Relaxed crystal structures

ScTaPd2Sn2 (I-42d), relaxed in r2SCAN:
{"group": "I-42d", "cell": {"a": 6.255, "c": 12.59}, "sites": [["Sc", "4a", 0, 0, 0], ["Ta", "4b", 0, 0, 0.5], ["Pd", "8d", 0.267, 0.25, 0.125], ["Sn", "8c", 0, 0, 0.2463]]}

LuNbPd2Sn2 (I-42d), relaxed in r2SCAN:
{"group": "I-42d", "cell": {"a": 6.33, "c": 12.734}, "sites": [["Lu", "4a", 0, 0, 0], ["Nb", "4b", 0, 0, 0.5], ["Pd", "8d", 0.2706, 0.25, 0.125], ["Sn", "8c", 0, 0, 0.2474]]}

YNbPd2Sn2 (I-42d), relaxed in r2SCAN:
{"group": "I-42d", "cell": {"a": 6.378, "c": 12.823}, "sites": [["Y", "4a", 0, 0, 0], ["Nb", "4b", 0, 0, 0.5], ["Pd", "8d", 0.2751, 0.25, 0.125], ["Sn", "8c", 0, 0, 0.2479]]}
